Relaxed structures: Fm-3m Pd(110) on Pmc21 InGaN2(100) [wurtzite (11-20)]

6 cells of Pd(110) on 2 of InGaN2(100), with [1-10] along [001]; the film is strained by +0.1% and −1.1% in the plane and +0.7% along its normal. The learned potential PET-MAD placed the film on the substrate, for up to three pairs of terminations. DFT then relaxed up to 6 Å on each side of the interface, with the rest of the substrate held and the rest of the film rigid, and the same atoms of each slab alone.

The strained slab of Fm-3m Pd(110) alone (Pd54), relaxed in r2SCAN+rVV10:
54
Lattice="5.4497 0 0 0 11.697 0 0 0 24" pbc="T T F"
Pd 1.99 0.968 6.562
Pd 4.715 0.968 6.562
Pd 1.99 4.867 6.562
Pd 4.715 4.867 6.562
Pd 1.99 8.765 6.562
Pd 4.715 8.765 6.562
Pd 0.627 2.917 7.828
Pd 3.352 2.917 7.828
Pd 0.627 6.816 7.828
Pd 3.352 6.816 7.828
Pd 0.627 10.715 7.828
Pd 3.352 10.715 7.828
Pd 1.987 0.967 9.251
Pd 4.712 0.967 9.251
Pd 1.987 4.866 9.251
Pd 4.712 4.866 9.251
Pd 1.987 8.765 9.251
Pd 4.712 8.765 9.251
Pd 0.624 2.917 10.619
Pd 3.348 2.917 10.619
Pd 0.624 6.816 10.619
Pd 3.348 6.816 10.619
Pd 0.624 10.715 10.619
Pd 3.348 10.715 10.619
Pd 1.986 0.967 12.006
Pd 4.71 0.967 12.006
Pd 1.986 4.866 12.006
Pd 4.71 4.866 12.006
Pd 1.986 8.765 12.006
Pd 4.71 8.765 12.006
Pd 0.624 2.917 13.361
Pd 3.349 2.917 13.361
Pd 0.624 6.816 13.361
Pd 3.349 6.816 13.361
Pd 0.624 10.716 13.361
Pd 3.349 10.716 13.361
Pd 1.992 0.969 14.741
Pd 4.717 0.969 14.741
Pd 1.992 4.868 14.741
Pd 4.717 4.868 14.741
Pd 1.992 8.767 14.741
Pd 4.717 8.767 14.741
Pd 0.631 2.917 16.158
Pd 3.355 2.917 16.158
Pd 0.631 6.816 16.158
Pd 3.355 6.816 16.158
Pd 0.631 10.715 16.158
Pd 3.355 10.715 16.158
Pd 1.994 0.967 17.439
Pd 4.719 0.967 17.439
Pd 1.994 4.866 17.439
Pd 4.719 4.866 17.439
Pd 1.994 8.765 17.439
Pd 4.719 8.765 17.439

The interface (Ga28In28N56Pd54), relaxed in r2SCAN+rVV10:
166
Lattice="5.4497 0 0 0 11.697 0 0 0 48" pbc="T T F"
N 4.89 1.085 6.796
N 2.165 4.765 6.797
N 4.89 6.934 6.796
N 2.165 10.613 6.797
In 2.839 0.889 6.905
In 0.112 4.96 6.902
In 2.839 6.738 6.905
In 0.112 10.808 6.902
Ga 0.002 1.978 8.414
N 1.946 2.096 8.406
N 4.671 3.754 8.404
Ga 2.727 3.872 8.414
Ga 0.002 7.827 8.414
N 1.946 7.945 8.406
N 4.671 9.603 8.404
Ga 2.727 9.72 8.414
In 2.729 1.014 10.113
N 4.904 1.08 10.113
In 0.004 4.834 10.113
N 2.178 4.769 10.114
In 2.729 6.862 10.113
N 4.904 6.928 10.113
N 2.178 10.617 10.114
In 0.004 10.683 10.113
Ga 0.007 1.987 11.774
N 1.951 2.085 11.774
N 4.676 3.763 11.774
Ga 2.732 3.862 11.774
Ga 0.007 7.835 11.774
N 1.951 7.934 11.774
N 4.676 9.612 11.774
Ga 2.732 9.71 11.774
In 2.726 1.012 13.444
N 4.896 1.078 13.444
In 0.001 4.837 13.444
N 2.172 4.771 13.444
In 2.726 6.86 13.444
N 4.896 6.926 13.444
N 2.172 10.619 13.444
In 0.001 10.685 13.444
Ga 0.007 1.987 15.115
N 1.951 2.085 15.115
N 4.676 3.763 15.115
Ga 2.732 3.862 15.115
Ga 0.007 7.835 15.115
N 1.951 7.934 15.115
N 4.676 9.612 15.115
Ga 2.732 9.71 15.115
In 2.726 1.012 16.785
N 4.896 1.078 16.785
In 0.001 4.837 16.785
N 2.172 4.771 16.785
In 2.726 6.86 16.785
N 4.896 6.926 16.785
N 2.172 10.619 16.785
In 0.001 10.685 16.785
Ga 0.007 1.987 18.456
N 1.951 2.085 18.456
N 4.676 3.763 18.456
Ga 2.732 3.862 18.456
Ga 0.007 7.835 18.456
N 1.951 7.934 18.456
N 4.676 9.612 18.456
Ga 2.732 9.71 18.456
In 2.726 1.012 20.126
N 4.896 1.078 20.126
In 0.001 4.837 20.126
N 2.172 4.771 20.126
In 2.726 6.86 20.126
N 4.896 6.926 20.126
N 2.172 10.619 20.126
In 0.001 10.685 20.126
Ga 0.007 1.987 21.797
N 1.951 2.085 21.797
N 4.676 3.763 21.797
Ga 2.732 3.862 21.797
Ga 0.007 7.835 21.797
N 1.951 7.934 21.797
N 4.676 9.612 21.797
Ga 2.732 9.71 21.797
In 2.726 1.012 23.467
N 4.896 1.078 23.467
In 0.001 4.837 23.467
N 2.172 4.771 23.467
In 2.726 6.86 23.467
N 4.896 6.926 23.467
N 2.172 10.619 23.467
In 0.001 10.685 23.467
Ga 0.016 1.999 25.107
N 1.955 2.083 25.137
Ga 2.741 3.85 25.107
N 4.68 3.765 25.137
Ga 0.011 7.853 25.109
Ga 2.736 9.693 25.109
N 1.959 7.914 25.172
N 4.684 9.633 25.172
N 4.858 6.874 26.72
N 2.133 10.672 26.72
In 2.737 1.023 26.832
N 4.879 1.105 26.752
N 2.154 4.745 26.751
In 0.012 4.827 26.831
In 2.716 6.803 26.879
In 5.441 10.743 26.879
Ga 5.43 7.843 28.257
Ga 2.706 9.699 28.253
Ga 5.422 2.043 28.395
N 1.882 2.082 28.442
Ga 2.697 3.81 28.395
N 4.607 3.771 28.442
N 1.836 7.993 28.395
N 4.561 9.55 28.391
Pd 1.894 0.978 30.166
Pd 4.621 4.888 30.159
Pd 4.579 0.895 30.333
Pd 1.855 4.971 30.329
Pd 1.88 8.708 30.381
Pd 4.606 8.852 30.381
Pd 0.491 2.925 31.558
Pd 3.216 2.943 31.558
Pd 3.242 6.791 31.648
Pd 0.516 10.769 31.649
Pd 0.473 6.804 31.651
Pd 3.197 10.756 31.652
Pd 1.849 1.02 32.991
Pd 4.574 4.846 32.991
Pd 1.846 8.785 33.037
Pd 4.571 8.775 33.037
Pd 4.571 1.019 33.052
Pd 1.847 4.847 33.051
Pd 0.48 2.933 34.404
Pd 3.205 2.932 34.404
Pd 0.479 6.817 34.4
Pd 3.208 6.817 34.403
Pd 0.483 10.745 34.403
Pd 3.204 10.745 34.4
Pd 1.841 0.983 35.796
Pd 4.566 0.983 35.796
Pd 1.841 4.882 35.796
Pd 4.566 4.882 35.796
Pd 1.841 8.781 35.796
Pd 4.566 8.781 35.796
Pd 0.48 2.934 37.151
Pd 3.205 2.934 37.151
Pd 0.48 6.833 37.151
Pd 3.205 6.833 37.151
Pd 0.48 10.732 37.151
Pd 3.205 10.732 37.151
Pd 1.848 0.985 38.531
Pd 4.573 0.985 38.531
Pd 1.848 4.884 38.531
Pd 4.573 4.884 38.531
Pd 1.848 8.783 38.531
Pd 4.573 8.783 38.531
Pd 0.486 2.933 39.948
Pd 3.211 2.933 39.948
Pd 0.486 6.833 39.948
Pd 3.211 6.833 39.948
Pd 0.486 10.732 39.948
Pd 3.211 10.732 39.948
Pd 1.85 0.983 41.229
Pd 4.574 0.983 41.229
Pd 1.85 4.882 41.229
Pd 4.574 4.882 41.229
Pd 1.85 8.781 41.229
Pd 4.574 8.781 41.229
